Relaxed crystal structures

Tm2Mn3Ge5 (P4/mnc), relaxed in r2SCAN:
{"group": "P4/mnc", "cell": {"a": 10.938, "c": 5.736}, "sites": [["Tm", "8h", 0.0676, 0.238, 0], ["Mn", "4d", 0, 0.5, 0.25], ["Mn", "8h", 0.3644, 0.6158, 0], ["Ge", "4e", 0, 0, 0.2189], ["Ge", "8g", 0.1827, 0.6827, 0.25], ["Ge", "8h", 0.1854, 0.4676, 0]]}
